Relaxed structures from a DFT study of interstitial H next to interstitial H in ZnS (F-43m)

They can include metastable forms and reference structures, such as a clean host or a free molecule. Learned potentials proposed many of the starting structures, and made any amorphous part.

A periodic cell (H2S128Zn128), relaxed in DD-r2SCAN (18.4% exact exchange):
258
Lattice="-10.7864 10.7864 10.7864 10.7864 -10.7864 10.7864 10.7864 10.7864 -10.7864" pbc="T T T"
Zn 8.13 10.771 -8.13
S 9.441 6.74 -6.741
S 6.741 9.415 -6.741
H 6.741 11.767 -6.741
H 6.741 12.502 -6.742
Zn 5.392 5.396 -5.393
Zn 10.787 5.393 -5.393
Zn 8.094 8.086 -5.388
Zn 5.352 10.771 -5.353
S 4.045 4.046 -4.045
S 9.436 4.046 -4.047
S 14.829 4.046 -4.047
S 6.741 6.74 -4.041
S 12.134 6.743 -4.045
S 4.024 9.421 -4.024
S 9.439 9.442 -4.043
S 6.741 12.135 -4.003
S 4.042 14.827 -4.043
Zn 5.394 2.697 -2.699
Zn 16.177 2.697 -2.699
Zn 2.696 5.392 -2.696
Zn 8.09 5.393 -2.695
Zn 13.481 5.394 -2.699
Zn 5.395 8.082 -2.686
Zn 10.786 8.092 -2.697
Zn 2.684 10.79 -2.684
Zn 8.093 10.783 -2.679
Zn 5.389 13.486 -2.68
Zn 2.696 16.177 -2.697
S 12.128 4.047 -1.355
S 1.349 4.044 -1.349
S 6.741 4.045 -1.348
S 4.042 6.738 -1.343
S 9.437 6.743 -1.349
S 1.341 9.436 -1.342
S 6.74 9.432 -1.34
S 4.037 12.134 -1.34
S 1.347 14.831 -1.347
Zn 5.393 0 -0.001
Zn 2.701 2.698 -0.004
Zn 8.088 2.696 -0.001
Zn 13.47 2.693 -0.012
Zn -0.001 5.391 0.001
Zn 5.394 5.391 0.002
Zn 10.784 5.394 -0.001
Zn 2.695 8.089 0.003
Zn 8.091 8.086 0.005
Zn -0.005 10.787 0.004
Zn 5.391 10.785 0.003
Zn 2.691 13.484 0.005
Zn -0.001 16.179 0
S 4.046 -1.349 1.347
S 9.436 -1.347 1.349
S 14.829 -1.345 1.347
S 1.356 1.347 1.342
S 6.741 1.348 1.348
S 12.126 1.349 1.342
S 17.527 1.348 1.307
S -1.347 4.041 1.347
S 4.046 4.044 1.349
S 9.436 4.046 1.347
S 14.81 4.062 1.328
S 1.347 6.74 1.349
S 12.129 6.745 1.346
S 9.437 9.439 1.35
S 6.741 12.135 1.348
S -1.35 14.832 1.349
S 4.044 14.83 1.35
S 1.352 17.524 1.346
S -1.328 20.207 1.328
S 6.741 6.74 1.351
S -1.351 9.437 1.35
S 4.043 9.437 1.35
S 1.344 12.134 1.352
Zn 5.393 -2.695 2.698
Zn 2.698 -0.001 2.695
Zn 8.089 0.001 2.697
Zn 13.466 -0.003 2.693
Zn 0.016 2.7 2.693
Zn 5.393 2.696 2.697
Zn 10.783 2.698 2.695
Zn 16.139 2.711 2.657
Zn -2.692 5.397 2.692
Zn 2.701 5.396 2.695
Zn 8.089 5.392 2.698
Zn 13.472 5.401 2.699
Zn 0.001 8.09 2.696
Zn 5.394 8.091 2.697
Zn 10.784 8.092 2.698
Zn -2.698 10.785 2.698
Zn 2.695 10.787 2.698
Zn 8.089 10.787 2.697
Zn -0.003 13.484 2.698
Zn 5.393 13.482 2.697
Zn -2.697 16.182 2.697
Zn 2.698 16.178 2.698
Zn 0.009 18.868 2.699
S 4.047 -4.046 4.045
S 9.435 -4.046 4.045
S 14.827 -4.046 4.045
S 1.356 -1.354 4.044
S 12.126 -1.354 4.046
S 6.741 -1.347 4.045
S -1.307 1.348 4.045
S 4.044 1.348 4.045
S 9.438 1.348 4.045
S 14.789 1.348 4.045
S 6.741 4.043 4.045
S -4.045 4.068 4.045
S 1.356 4.05 4.046
S 12.126 4.05 4.044
S -1.345 6.742 4.045
S 4.047 6.743 4.045
S 9.435 6.743 4.045
S 14.827 6.743 4.045
S -4.045 9.435 4.045
S 1.348 9.438 4.045
S 6.741 9.44 4.045
S -1.351 12.135 4.045
S 4.044 12.135 4.045
S -4.045 14.834 4.045
S 1.348 14.831 4.045
S 6.741 14.83 4.045
Zn 5.394 -5.394 5.393
Zn 2.701 -2.7 5.395
Zn 8.089 -2.695 5.392
Zn 13.472 -2.704 5.391
Zn 0.016 -0.003 5.397
Zn 5.393 0.001 5.393
Zn 10.783 -0.001 5.395
Zn -2.657 2.711 5.434
Zn 2.698 2.698 5.395
Zn 8.089 2.696 5.393
Zn 13.466 2.7 5.397
Zn -5.399 5.397 5.398
Zn 0.009 5.401 5.391
Zn 5.393 5.392 5.392
Zn 10.781 5.396 5.395
Zn -2.697 8.087 5.394
Zn 2.698 8.092 5.392
Zn 8.088 8.091 5.393
Zn -5.392 10.785 5.392
Zn -0.003 10.786 5.392
Zn 5.393 10.787 5.393
Zn -2.698 13.484 5.392
Zn 2.695 13.483 5.393
S 9.437 -6.742 6.74
S 6.741 -4.043 6.739
S 12.129 -4.049 6.744
S 4.046 -1.347 6.742
S 9.436 -1.349 6.743
S 1.356 1.349 6.749
S 6.741 1.348 6.742
S 12.126 1.347 6.749
S 4.046 4.046 6.743
S 9.436 4.044 6.742
S -4.045 6.743 6.745
S 1.352 6.745 6.744
S 6.741 6.74 6.739
S 12.134 6.74 6.741
S -6.74 9.437 6.74
S -1.35 9.437 6.741
S 4.044 9.439 6.74
S 9.439 9.437 6.74
S -4.045 12.135 6.74
S 1.344 12.135 6.738
S 6.741 12.135 6.742
S -1.328 4.062 6.762
Zn 8.091 -5.39 8.085
Zn 5.394 -2.695 8.088
Zn 10.784 -2.697 8.091
Zn 2.701 -0.001 8.095
Zn 8.088 0 8.091
Zn 0.011 2.693 8.102
Zn 5.393 2.696 8.091
Zn 10.781 2.697 8.095
Zn -2.7 5.401 8.1
Zn 2.698 5.394 8.091
Zn 8.088 5.391 8.088
Zn -5.394 8.09 8.092
Zn -0.001 8.091 8.09
Zn 5.391 8.086 8.085
Zn 10.787 8.089 8.088
Zn -8.086 10.787 8.086
Zn -2.699 10.786 8.088
Zn 2.691 10.785 8.085
Zn 8.091 10.785 8.088
Zn -0.005 13.482 8.086
S 6.74 -6.736 9.43
S 4.042 -4.041 9.434
S 9.437 -4.046 9.439
S 1.349 -1.348 9.439
S 6.741 -1.348 9.438
S -1.342 1.349 9.447
S 4.048 1.348 9.442
S 9.434 1.348 9.442
S 1.354 4.047 9.445
S 6.741 4.045 9.438
S -4.045 4.05 9.446
S -6.742 6.74 9.438
S -1.347 6.745 9.443
S 4.045 6.743 9.439
S 9.44 6.738 9.434
S -9.432 9.436 9.432
S -4.045 9.438 9.438
S 1.347 9.438 9.437
S 6.742 9.432 9.43
S -6.739 12.135 9.435
S -1.352 12.135 9.435
S 4.037 12.135 9.43
Zn 8.093 -8.087 10.77
Zn 5.395 -5.386 10.777
Zn 2.696 -2.696 10.787
Zn 8.09 -2.696 10.785
Zn 0.004 -0.001 10.792
Zn 5.394 -0.001 10.789
Zn -2.696 2.698 10.789
Zn 2.7 2.696 10.791
Zn 8.088 2.697 10.789
Zn -5.395 5.396 10.791
Zn 0.001 5.394 10.789
Zn 5.392 5.393 10.785
Zn -8.088 8.089 10.785
Zn -2.698 8.092 10.788
Zn 2.696 8.092 10.787
Zn 8.087 8.082 10.776
Zn -10.775 10.79 10.775
Zn -0.006 10.785 10.782
Zn 5.389 10.783 10.77
S 6.741 -4.044 12.131
S 4.045 -1.349 12.136
S 1.351 1.348 12.138
S 6.741 1.348 12.137
S -1.347 4.046 12.137
S 4.046 4.046 12.137
S -4.045 6.743 12.137
S 1.348 6.743 12.135
S 6.741 6.74 12.131
Zn 5.392 -2.699 13.483
Zn 2.698 -0.001 13.485
Zn 0 2.696 13.484
Zn 5.394 2.698 13.484
Zn -2.698 5.392 13.484
Zn 2.694 5.393 13.483
Zn -0.005 8.086 13.482
Zn 5.388 8.086 13.478
S 1.348 -1.348 14.831
S -1.349 1.348 14.831
S 4.046 1.348 14.831
S 1.348 4.045 14.831
Zn 2.694 -2.696 16.18
Zn 0 0 16.179
Zn -2.697 2.696 16.18
Zn 2.698 2.697 16.178
Zn -0.003 5.391 16.178
S 1.351 1.348 17.525
Zn 0.004 2.698 18.871
S -1.342 1.347 20.216

A periodic cell (H2S128Zn128, charge +2), relaxed in r2SCAN:
258
Lattice="-10.7803 10.7803 10.7803 10.7803 -10.7803 10.7803 10.7803 10.7803 -10.7803" pbc="T T T"
Zn 8.17 10.603 -7.987
S 6.725 9.391 -6.712
H 7.155 14.253 -6.06
Zn 8.101 8.044 -5.358
Zn 5.385 10.748 -5.385
S 4.042 4.04 -4.041
S 14.817 4.047 -4.046
S 6.73 6.729 -4.033
S 12.126 6.738 -4.046
S 4.04 9.433 -4.036
S 9.438 9.429 -4.037
S 6.729 12.098 -4.008
Zn 5.392 2.695 -2.695
Zn 2.701 5.392 -2.7
Zn 8.081 5.38 -2.689
Zn 13.47 5.394 -2.702
Zn 5.383 8.073 -2.689
Zn 10.789 8.072 -2.682
Zn 2.687 10.782 -2.688
Zn 5.381 13.505 -2.658
Zn 2.674 16.18 -2.675
Zn 8.094 10.72 -2.628
S 14.8 1.377 -1.367
S 12.105 4.052 -1.367
S 9.423 6.74 -1.35
S 4.044 12.129 -1.351
S 4.046 1.347 -1.347
S 9.429 1.349 -1.349
S 1.353 4.042 -1.349
S 6.735 4.039 -1.345
S 4.039 6.735 -1.343
S 1.348 9.434 -1.345
S 6.722 9.413 -1.326
S 1.343 14.817 -1.345
Zn 5.394 0.005 0.003
Zn 2.712 2.701 -0.006
Zn 8.08 2.694 0.002
Zn 13.401 2.7 -0.016
Zn 0.046 5.429 -0.023
Zn 5.393 5.389 0
Zn 10.763 5.394 -0.003
Zn 2.704 8.096 -0.001
Zn 8.085 8.072 0.016
Zn 0.001 10.785 0
Zn 5.384 10.786 0.011
Zn 2.693 13.475 0.004
Zn -0.001 16.162 0.002
S 9.43 -1.35 1.349
S 1.36 1.344 1.345
S 6.738 1.348 1.349
S 12.109 1.347 1.348
S 4.046 4.042 1.349
S 9.428 4.045 1.346
S -1.314 4.06 1.342
S 14.755 4.085 1.293
S 12.104 6.756 1.333
S 9.423 9.44 1.345
S 1.348 12.127 1.347
S 6.736 12.129 1.349
S -1.347 14.82 1.348
S 4.043 14.818 1.346
S 1.357 17.507 1.339
S -1.323 20.19 1.334
S 14.805 -1.363 1.379
S 1.36 6.75 1.356
S 6.734 6.733 1.354
S -1.346 9.434 1.351
S 4.043 9.437 1.352
S 17.686 1.522 1.539
H 18.472 2.307 2.3
Zn 5.395 -2.694 2.696
Zn 10.764 -2.696 2.702
Zn 2.72 -0.003 2.693
Zn 8.081 0.001 2.695
Zn 13.42 0.003 2.703
Zn 0.07 2.717 2.685
Zn 5.396 2.696 2.694
Zn 10.757 2.701 2.701
Zn 15.922 2.714 2.673
Zn 2.719 5.403 2.689
Zn 8.082 5.389 2.698
Zn 13.417 5.424 2.695
Zn 0.017 8.107 2.693
Zn 5.393 8.088 2.694
Zn 10.764 8.098 2.696
Zn -2.694 10.788 2.693
Zn 2.696 10.786 2.694
Zn 8.081 10.784 2.697
Zn 0.001 13.474 2.694
Zn 5.39 13.477 2.696
Zn -2.688 16.152 2.704
Zn 2.7 16.163 2.696
Zn 0.025 18.83 2.698
S 9.428 -4.045 4.047
S 14.815 -4.047 4.05
S 1.381 -1.377 4.029
S 6.738 -1.346 4.041
S -1.264 1.292 4.042
S 4.048 1.348 4.043
S 9.429 1.346 4.045
S 1.372 4.047 4.049
S 6.74 4.04 4.042
S 12.119 4.046 4.042
S 4.048 6.743 4.048
S 9.432 6.739 4.04
S -4.043 9.439 4.043
S 1.353 9.44 4.05
S 6.738 9.434 4.043
S -1.35 12.131 4.04
S 4.042 12.13 4.042
S -4.044 14.822 4.046
S 1.347 14.824 4.039
S -1.345 17.514 4.043
S 12.119 -1.354 4.051
S 14.792 1.329 4.072
S -1.334 6.748 4.058
Zn 10.782 -5.386 5.388
Zn 2.721 -2.717 5.397
Zn 8.084 -2.689 5.386
Zn 13.47 -2.699 5.397
Zn 0.102 -0.079 5.429
Zn 5.397 0 5.39
Zn 10.767 0.001 5.395
Zn 2.722 2.691 5.4
Zn 8.083 2.695 5.391
Zn 13.432 2.708 5.413
Zn 0.042 5.401 5.376
Zn 5.394 5.384 5.382
Zn 10.768 5.398 5.396
Zn -2.7 8.109 5.394
Zn 2.7 8.089 5.388
Zn 8.088 8.087 5.382
Zn -5.394 10.788 5.393
Zn -0.009 10.784 5.381
Zn 5.386 10.778 5.376
Zn -2.699 13.473 5.389
Zn 2.694 13.479 5.38
Zn -5.392 16.16 5.394
Zn 0.004 16.162 5.392
Zn -2.237 2.259 5.829
S 9.433 -6.735 6.738
S 6.733 -4.034 6.732
S 12.127 -4.043 6.741
S 4.044 -1.344 6.735
S 9.43 -1.348 6.74
S 12.118 1.344 6.746
S 6.737 1.35 6.736
S 4.049 4.048 6.743
S 9.433 4.04 6.737
S 14.812 4.043 6.746
S 1.353 6.743 6.744
S 6.75 6.728 6.728
S 12.123 6.741 6.74
S -6.74 9.437 6.74
S -1.346 9.437 6.74
S 4.047 9.437 6.744
S 9.433 9.432 6.737
S -4.044 12.128 6.737
S 1.334 12.139 6.726
S 6.737 12.131 6.725
S -1.357 14.826 6.731
S 1.364 1.351 6.753
S -1.301 4.064 6.781
S -4.039 6.753 6.751
Zn 5.394 8.05 8.048
Zn 2.654 10.78 8.045
Zn 8.093 10.798 8.046
Zn 5.401 13.485 8.043
Zn 8.097 -5.361 8.059
Zn 5.393 -2.685 8.079
Zn 10.784 -2.687 8.081
Zn 2.715 -0.007 8.101
Zn 8.086 0.008 8.081
Zn 5.397 2.694 8.086
Zn 10.769 2.695 8.092
Zn -2.719 5.401 8.12
Zn 2.708 5.395 8.085
Zn 8.088 5.38 8.086
Zn -5.398 8.108 8.106
Zn -0.004 8.089 8.084
Zn 10.779 8.087 8.088
Zn -8.081 10.787 8.088
Zn -2.7 10.786 8.085
Zn -0.023 13.477 8.075
Zn 0.067 2.694 8.155
S 6.722 -6.713 9.409
S 4.031 -4.029 9.421
S 9.434 -4.037 9.434
S 1.344 -1.342 9.431
S 6.734 -1.336 9.425
S -1.344 1.349 9.435
S 9.43 1.346 9.436
S 4.047 1.354 9.436
S -4.04 4.044 9.449
S 6.74 4.041 9.434
S -6.736 6.737 9.432
S -1.346 6.74 9.432
S 4.05 6.747 9.44
S 9.435 6.733 9.43
S -9.429 9.431 9.431
S -4.038 9.439 9.437
S 1.35 9.435 9.436
S 6.767 9.417 9.418
S 1.376 4.063 9.461
Zn 5.066 10.46 10.457
Zn 8.188 -7.976 10.623
Zn 5.381 -5.356 10.754
Zn 2.689 -2.684 10.779
Zn 8.093 -2.662 10.757
Zn 0.005 -0.004 10.792
Zn 5.394 0.009 10.78
Zn -2.691 2.691 10.798
Zn 2.712 2.69 10.799
Zn 8.085 2.693 10.783
Zn -5.398 5.399 10.795
Zn -0.01 5.39 10.79
Zn 5.389 5.374 10.777
Zn 2.656 8.049 10.781
Zn 8.094 8.044 10.794
Zn -8.08 8.086 10.782
Zn -2.699 8.087 10.784
Zn -10.753 10.78 10.776
Zn -0.021 10.774 10.775
S 6.721 -4.009 12.105
S 4.033 -1.333 12.119
S 6.738 1.349 12.13
S 1.345 1.353 12.128
S -1.349 4.043 12.132
S 4.049 4.045 12.138
S -4.041 6.738 12.128
S 1.336 6.731 12.143
S 6.74 6.722 12.129
S -6.731 9.43 12.123
Zn 8.175 -5.263 13.377
Zn 5.378 -2.654 13.473
Zn 2.69 0.01 13.477
Zn 0 2.697 13.479
Zn 5.394 2.692 13.48
Zn -2.698 5.392 13.478
Zn 2.692 5.378 13.483
Zn 5.396 8.032 13.479
S 6.503 -6.493 14.651
S 3.985 -3.985 14.802
S 1.326 -1.327 14.816
S 4.043 1.348 14.822
S -1.353 1.354 14.821
S -4.044 4.044 14.821
S 1.345 4.04 14.828
S -6.729 6.729 14.817
Zn 2.65 -2.649 16.184
Zn -0.01 0.015 16.169
Zn -2.69 2.707 16.158
Zn 2.699 2.695 16.168
Zn -5.386 5.39 16.166
Zn 5.24 -5.23 16.27
S 1.353 1.345 17.514
Zn 0.023 2.707 18.842
S -1.327 1.336 20.194

A periodic cell (H2S128Zn128), relaxed in r2SCAN:
258
Lattice="-10.7803 10.7803 10.7803 10.7803 -10.7803 10.7803 10.7803 10.7803 -10.7803" pbc="T T T"
Zn 8.124 10.765 -8.125
S 9.436 6.736 -6.738
S 6.737 9.406 -6.737
H 6.737 11.758 -6.737
H 6.737 12.498 -6.738
Zn 5.389 5.392 -5.39
Zn 10.782 5.389 -5.39
Zn 8.09 8.08 -5.384
Zn 5.35 10.765 -5.35
S 4.043 4.043 -4.043
S 9.43 4.044 -4.044
S 14.821 4.043 -4.044
S 6.737 6.736 -4.039
S 12.127 6.739 -4.043
S 4.021 9.415 -4.022
S 9.434 9.437 -4.041
S 6.737 12.128 -4
S 4.04 14.819 -4.041
Zn 5.391 2.696 -2.697
Zn 16.168 2.696 -2.697
Zn 2.694 5.389 -2.695
Zn 8.085 5.389 -2.693
Zn 13.474 5.391 -2.697
Zn 5.392 8.077 -2.685
Zn 10.779 8.087 -2.695
Zn 2.683 10.783 -2.683
Zn 8.088 10.777 -2.678
Zn 5.386 13.479 -2.678
Zn 2.695 16.168 -2.695
S 12.121 4.045 -1.354
S 1.348 4.042 -1.348
S 6.737 4.042 -1.347
S 4.04 6.734 -1.343
S 9.432 6.739 -1.348
S 1.341 9.43 -1.341
S 6.736 9.427 -1.339
S 4.035 12.127 -1.339
S 1.346 14.822 -1.347
Zn 5.39 0.001 0
Zn 2.699 2.696 -0.004
Zn 8.084 2.695 0
Zn 13.463 2.692 -0.011
Zn -0.001 5.388 0.001
Zn 5.391 5.388 0.002
Zn 10.777 5.391 -0.001
Zn 2.693 8.084 0.002
Zn 8.086 8.082 0.005
Zn -0.005 10.781 0.004
Zn 5.388 10.779 0.002
Zn 2.69 13.476 0.005
Zn 0 16.169 0
S 4.044 -1.348 1.346
S 9.431 -1.347 1.348
S 14.82 -1.344 1.346
S 1.355 1.347 1.341
S 6.737 1.348 1.348
S 12.119 1.348 1.341
S 17.517 1.348 1.305
S -1.346 4.039 1.346
S 4.043 4.042 1.348
S 9.43 4.043 1.346
S 14.802 4.06 1.327
S 1.347 6.736 1.348
S 12.123 6.742 1.346
S -1.35 9.432 1.35
S 4.041 9.432 1.35
S 9.432 9.434 1.349
S 6.737 12.128 1.347
S -1.349 14.824 1.348
S 4.042 14.822 1.349
S 1.352 17.514 1.346
S -1.327 20.196 1.327
S 6.737 6.736 1.35
S 1.344 12.128 1.351
Zn 5.39 -2.694 2.696
Zn 2.697 -0.001 2.694
Zn 8.085 0.001 2.695
Zn 13.458 -0.003 2.692
Zn 0.016 2.698 2.692
Zn 5.39 2.694 2.695
Zn 10.777 2.696 2.694
Zn 16.13 2.711 2.655
Zn -2.69 5.396 2.69
Zn 2.699 5.394 2.694
Zn 8.084 5.389 2.696
Zn 13.465 5.398 2.698
Zn 0.001 8.086 2.695
Zn 5.391 8.086 2.696
Zn 10.778 8.087 2.697
Zn -2.697 10.779 2.697
Zn 2.694 10.781 2.696
Zn 8.084 10.781 2.695
Zn -0.003 13.476 2.697
Zn 5.39 13.474 2.695
Zn -2.695 16.172 2.695
Zn 2.697 16.168 2.697
Zn 0.009 18.858 2.698
S 4.045 -4.044 4.042
S 9.43 -4.044 4.043
S 14.819 -4.044 4.043
S 1.355 -1.353 4.042
S 12.119 -1.353 4.044
S 6.737 -1.346 4.043
S -1.305 1.348 4.043
S 4.042 1.348 4.043
S 9.432 1.348 4.043
S 14.78 1.348 4.043
S 1.355 4.048 4.044
S 6.737 4.041 4.043
S 12.119 4.048 4.042
S -4.043 4.069 4.043
S -1.344 6.739 4.043
S 4.044 6.739 4.043
S 9.43 6.739 4.042
S 14.819 6.739 4.043
S -4.043 9.43 4.043
S 1.347 9.433 4.043
S 6.737 9.434 4.043
S -1.35 12.128 4.043
S 4.042 12.128 4.043
S -4.043 14.826 4.043
S 1.347 14.822 4.043
S 6.737 14.821 4.043
Zn 5.391 -5.391 5.39
Zn 2.699 -2.698 5.392
Zn 8.084 -2.694 5.389
Zn 13.465 -2.703 5.388
Zn 0.016 -0.003 5.394
Zn 5.39 0.001 5.39
Zn 10.777 -0.001 5.392
Zn -2.656 2.711 5.43
Zn 2.697 2.696 5.392
Zn 8.085 2.694 5.39
Zn 13.458 2.698 5.394
Zn -5.396 5.396 5.396
Zn 0.009 5.398 5.388
Zn 5.39 5.389 5.389
Zn 10.775 5.394 5.392
Zn -2.695 8.083 5.391
Zn 2.697 8.087 5.389
Zn 8.083 8.086 5.39
Zn -5.389 10.779 5.389
Zn -0.003 10.78 5.389
Zn 5.39 10.781 5.39
Zn -2.697 13.476 5.389
Zn 2.694 13.475 5.39
S 9.432 -6.739 6.737
S 6.737 -4.041 6.735
S 12.123 -4.047 6.74
S 4.043 -1.347 6.738
S 9.43 -1.348 6.739
S 1.355 1.348 6.745
S 6.737 1.348 6.738
S 12.119 1.347 6.745
S 4.044 4.043 6.739
S 9.431 4.042 6.738
S -4.043 6.739 6.742
S 1.352 6.742 6.74
S 6.737 6.736 6.735
S 12.128 6.736 6.738
S -6.736 9.432 6.736
S -1.349 9.432 6.737
S 4.042 9.434 6.737
S 9.434 9.432 6.736
S -4.043 12.128 6.736
S 1.344 12.128 6.735
S 6.737 12.128 6.738
S -1.327 4.06 6.758
Zn 8.086 -5.387 8.081
Zn 5.391 -2.693 8.083
Zn 10.777 -2.696 8.087
Zn 2.699 -0.001 8.09
Zn 8.084 0.001 8.086
Zn 0.011 2.692 8.097
Zn 5.39 2.695 8.086
Zn 10.775 2.696 8.09
Zn -2.698 5.398 8.095
Zn 2.697 5.391 8.087
Zn 8.083 5.388 8.083
Zn -5.391 8.086 8.087
Zn 0 8.086 8.086
Zn 5.388 8.082 8.081
Zn 10.781 8.084 8.083
Zn -8.082 10.781 8.081
Zn -2.697 10.78 8.083
Zn 2.69 10.779 8.08
Zn 8.086 10.779 8.083
Zn -0.005 13.475 8.081
S 6.736 -6.732 9.425
S 4.04 -4.039 9.428
S 9.432 -4.044 9.433
S 1.348 -1.347 9.434
S 6.737 -1.347 9.433
S -1.341 1.348 9.441
S 4.045 1.348 9.436
S 9.429 1.347 9.436
S -4.042 4.048 9.441
S 1.353 4.045 9.439
S 6.737 4.042 9.433
S -6.738 6.736 9.432
S -1.346 6.742 9.438
S 4.042 6.739 9.433
S 9.434 6.734 9.428
S -9.427 9.43 9.427
S -4.043 9.433 9.433
S 1.346 9.433 9.432
S 6.738 9.427 9.425
S -6.735 12.128 9.43
S -1.351 12.128 9.43
S 4.035 12.129 9.425
Zn 8.088 -8.082 10.763
Zn 5.392 -5.382 10.77
Zn 2.694 -2.694 10.78
Zn 8.085 -2.694 10.779
Zn 0.004 -0.001 10.785
Zn 5.391 -0.001 10.783
Zn -2.694 2.696 10.783
Zn 2.699 2.694 10.785
Zn 8.083 2.696 10.783
Zn -5.392 5.394 10.785
Zn 0.001 5.391 10.783
Zn 5.389 5.389 10.779
Zn -8.083 8.084 10.779
Zn -2.697 8.087 10.783
Zn 2.695 8.088 10.781
Zn 8.082 8.077 10.77
Zn -10.769 10.783 10.769
Zn -0.006 10.779 10.776
Zn 5.386 10.777 10.763
S 6.737 -4.041 12.124
S 4.043 -1.348 12.129
S 1.35 1.348 12.131
S 6.737 1.348 12.13
S -1.347 4.043 12.13
S 4.044 4.044 12.13
S -4.043 6.739 12.13
S 1.347 6.739 12.128
S 6.737 6.736 12.124
Zn 5.389 -2.697 13.475
Zn 2.697 -0.001 13.477
Zn 0 2.694 13.476
Zn 5.391 2.696 13.477
Zn -2.697 5.389 13.476
Zn 2.693 5.389 13.475
Zn -0.005 8.082 13.474
Zn 5.384 8.08 13.47
S 1.347 -1.347 14.823
S -1.348 1.348 14.823
S 4.044 1.348 14.823
S 1.347 4.042 14.823
Zn 2.693 -2.694 16.171
Zn 0 0.001 16.17
Zn -2.696 2.694 16.171
Zn 2.697 2.696 16.169
Zn -0.003 5.388 16.169
S 1.35 1.347 17.515
Zn 0.004 2.696 18.861
S -1.341 1.347 20.205
